Relaxed structures: LuTeH

Films of LuTeH with (11-20) faces were cut to different thicknesses. Each has the bulk's composition, and bare surfaces. Indices refer to the conventional cell of the ordered crystal (P-6m2). The in-plane lattice was held at the bulk's, and all atoms relaxed.

LuTeH (P-6m2), relaxed in HSE06:
{"group": "P-6m2", "cell": {"a": 3.919, "c": 4.144}, "sites": [["H", "1a", 0, 0, 0], ["Lu", "1e", "2/3", "1/3", 0], ["Te", "1d", "1/3", "2/3", 0.5]]}

LuTeH (P-6m2), relaxed in r2SCAN+D3(BJ)-ATM+SOC:
{"group": "P-6m2", "cell": {"a": 3.892, "c": 4.126}, "sites": [["H", "1a", 0, 0, 0], ["Lu", "1e", "2/3", "1/3", 0], ["Te", "1d", "1/3", "2/3", 0.5]]}

The (11-20) surface of LuTeH (P-6m2), 3.9 Å film, relaxed in HSE06:
6
Lattice="4.1446 0 0 0 6.7878 0 0 0 14.93" pbc="T T F"
Te 2.072 5.158 5.981
H 0 1.623 6.262
Lu 0 3.4 7.357
Lu 0 0.007 7.573
H 0 5.017 8.668
Te 2.072 1.764 8.949

The (11-20) surface of LuTeH (P-6m2), 3.9 Å film, relaxed in PBEsol:
6
Lattice="4.0795 0 0 0 6.6856 0 0 0 14.93" pbc="T T F"
Te 2.04 5.198 6.014
H 0 1.475 6.287
Lu 0 3.356 7.192
Lu 0 0.013 7.738
H 0 4.818 8.643
Te 2.04 1.855 8.916

The (11-20) surface of LuTeH (P-6m2), 3.9 Å film, relaxed in r2SCAN:
6
Lattice="4.1461 0 0 0 6.7791 0 0 0 14.93" pbc="T T F"
Te 2.073 5.14 5.995
H 0 1.634 6.265
Lu 0 3.395 7.376
Lu 0 0.006 7.554
H 0 5.023 8.665
Te 2.073 1.75 8.935

The (11-20) surface of LuTeH (P-6m2), 3.9 Å film, relaxed in r2SCAN+D3(BJ)-ATM+SOC:
6
Lattice="4.1263 0 0 0 6.7409 0 0 0 14.93" pbc="T T F"
Te 2.063 5.127 5.99
H 0 1.607 6.266
Lu 0 3.378 7.35
Lu 0 0.007 7.58
H 0 4.977 8.664
Te 2.063 1.756 8.94

The (11-20) surface of LuTeH (P-6m2), 5.8 Å film, relaxed in HSE06:
9
Lattice="4.1446 0 0 0 6.7878 0 0 0 16.8599" pbc="T T F"
Te 2.072 5.516 6.16
H 0 1.319 6.637
Lu 0 3.43 6.685
Te 2.072 2.19 8.43
H 0 4.51 8.43
Lu 0 6.71 8.43
H 0 1.319 10.223
Lu 0 3.43 10.175
Te 2.072 5.516 10.7

The (11-20) surface of LuTeH (P-6m2), 5.8 Å film, relaxed in PBEsol:
9
Lattice="4.0795 0 0 0 6.6856 0 0 0 16.8599" pbc="T T F"
Te 2.04 5.464 6.212
H 0 1.275 6.671
Lu 0 3.379 6.703
Te 2.04 2.154 8.43
H 0 4.44 8.43
Lu 0 6.598 8.43
H 0 1.275 10.189
Lu 0 3.379 10.157
Te 2.04 5.464 10.648

The (11-20) surface of LuTeH (P-6m2), 5.8 Å film, relaxed in r2SCAN:
9
Lattice="4.1461 0 0 0 6.7791 0 0 0 16.8599" pbc="T T F"
Te 2.073 5.5 6.161
H 0 1.323 6.647
Lu 0 3.427 6.698
Te 2.073 2.182 8.43
H 0 4.508 8.43
Lu 0 6.706 8.43
H 0 1.323 10.212
Lu 0 3.427 10.162
Te 2.073 5.5 10.699

The (11-20) surface of LuTeH (P-6m2), 5.8 Å film, relaxed in r2SCAN+D3(BJ)-ATM+SOC:
9
Lattice="4.1263 0 0 0 6.7409 0 0 0 16.8599" pbc="T T F"
Te 2.063 5.479 6.167
H 0 1.311 6.645
Lu 0 3.406 6.699
Te 2.063 2.167 8.43
H 0 4.481 8.43
Lu 0 6.664 8.43
H 0 1.311 10.215
Lu 0 3.406 10.161
Te 2.063 5.479 10.693

The (11-20) surface of LuTeH (P-6m2), 7.7 Å film, relaxed in HSE06:
12
Lattice="4.1446 0 0 0 6.7878 0 0 0 18.7899" pbc="T T F"
Te 2.072 5.489 6.072
H 0 1.366 6.552
Lu 0 3.437 6.807
Lu 0 6.726 8.166
H 0 4.518 8.535
Te 2.072 2.221 8.565
Te 2.072 5.615 10.225
H 0 1.124 10.255
Lu 0 3.332 10.624
Lu 0 0.043 11.983
H 0 4.76 12.238
Te 2.072 2.095 12.718

The (11-20) surface of LuTeH (P-6m2), 7.7 Å film, relaxed in PBEsol:
12
Lattice="4.0795 0 0 0 6.6856 0 0 0 18.7899" pbc="T T F"
Te 2.04 5.438 6.148
H 0 1.328 6.598
Lu 0 3.39 6.834
Lu 0 6.624 8.213
Te 2.04 2.187 8.566
H 0 4.433 8.573
H 0 1.09 10.217
Te 2.04 5.529 10.224
Lu 0 3.282 10.577
Lu 0 0.047 11.956
H 0 4.67 12.192
Te 2.04 2.095 12.642

The (11-20) surface of LuTeH (P-6m2), 7.7 Å film, relaxed in r2SCAN:
12
Lattice="4.1461 0 0 0 6.7791 0 0 0 18.7899" pbc="T T F"
Te 2.073 5.475 6.075
H 0 1.369 6.567
Lu 0 3.434 6.817
Lu 0 6.716 8.166
H 0 4.517 8.525
Te 2.073 2.216 8.562
Te 2.073 5.606 10.228
H 0 1.128 10.265
Lu 0 3.326 10.623
Lu 0 0.045 11.973
H 0 4.758 12.223
Te 2.073 2.085 12.714

The (11-20) surface of LuTeH (P-6m2), 7.7 Å film, relaxed in r2SCAN+D3(BJ)-ATM+SOC:
12
Lattice="4.1263 0 0 0 6.7409 0 0 0 18.7899" pbc="T T F"
Te 2.063 5.452 6.084
H 0 1.356 6.571
Lu 0 3.414 6.82
Lu 0 6.677 8.174
H 0 4.491 8.527
Te 2.063 2.203 8.564
Te 2.063 5.573 10.226
H 0 1.12 10.263
Lu 0 3.307 10.616
Lu 0 0.043 11.97
H 0 4.726 12.219
Te 2.063 2.082 12.706

The (11-20) surface of LuTeH (P-6m2), 9.6 Å film, relaxed in HSE06:
15
Lattice="4.1446 0 0 0 6.7878 0 0 0 20.7198" pbc="T T F"
Te 2.072 5.521 6.099
H 0 1.362 6.569
Lu 0 3.455 6.735
Lu 0 6.734 8.263
Te 2.072 2.206 8.452
H 0 4.519 8.488
H 0 1.101 10.36
Lu 0 3.355 10.36
Te 2.072 5.649 10.36
H 0 4.519 12.232
Te 2.072 2.206 12.268
Lu 0 6.734 12.456
Lu 0 3.455 13.985
H 0 1.362 14.15
Te 2.072 5.521 14.62

The (11-20) surface of LuTeH (P-6m2), 9.6 Å film, relaxed in PBEsol:
15
Lattice="4.0795 0 0 0 6.6856 0 0 0 20.7198" pbc="T T F"
Te 2.04 5.47 6.182
H 0 1.323 6.632
Lu 0 3.409 6.781
Lu 0 6.628 8.309
Te 2.04 2.169 8.476
H 0 4.451 8.525
H 0 1.069 10.36
Lu 0 3.299 10.36
Te 2.04 5.56 10.36
Te 2.04 2.169 12.244
H 0 4.451 12.195
Lu 0 6.628 12.411
Lu 0 3.409 13.938
H 0 1.323 14.088
Te 2.04 5.47 14.538

The (11-20) surface of LuTeH (P-6m2), 9.6 Å film, relaxed in r2SCAN:
15
Lattice="4.1461 0 0 0 6.7791 0 0 0 20.7198" pbc="T T F"
Te 2.073 5.507 6.105
H 0 1.366 6.585
Lu 0 3.453 6.751
Lu 0 6.726 8.266
Te 2.073 2.2 8.451
H 0 4.513 8.492
H 0 1.105 10.36
Lu 0 3.347 10.36
Te 2.073 5.64 10.36
H 0 4.513 12.228
Te 2.073 2.2 12.268
Lu 0 6.726 12.454
Lu 0 3.453 13.969
H 0 1.366 14.135
Te 2.073 5.507 14.614

The (11-20) surface of LuTeH (P-6m2), 9.6 Å film, relaxed in r2SCAN+D3(BJ)-ATM+SOC:
15
Lattice="4.1263 0 0 0 6.7409 0 0 0 20.7198" pbc="T T F"
Te 2.063 5.485 6.12
H 0 1.354 6.593
Lu 0 3.433 6.76
Lu 0 6.687 8.277
Te 2.063 2.186 8.46
H 0 4.488 8.498
H 0 1.096 10.36
Lu 0 3.328 10.36
Te 2.063 5.608 10.36
H 0 4.488 12.222
Te 2.063 2.186 12.259
Lu 0 6.687 12.443
Lu 0 3.433 13.96
H 0 1.354 14.127
Te 2.063 5.485 14.6
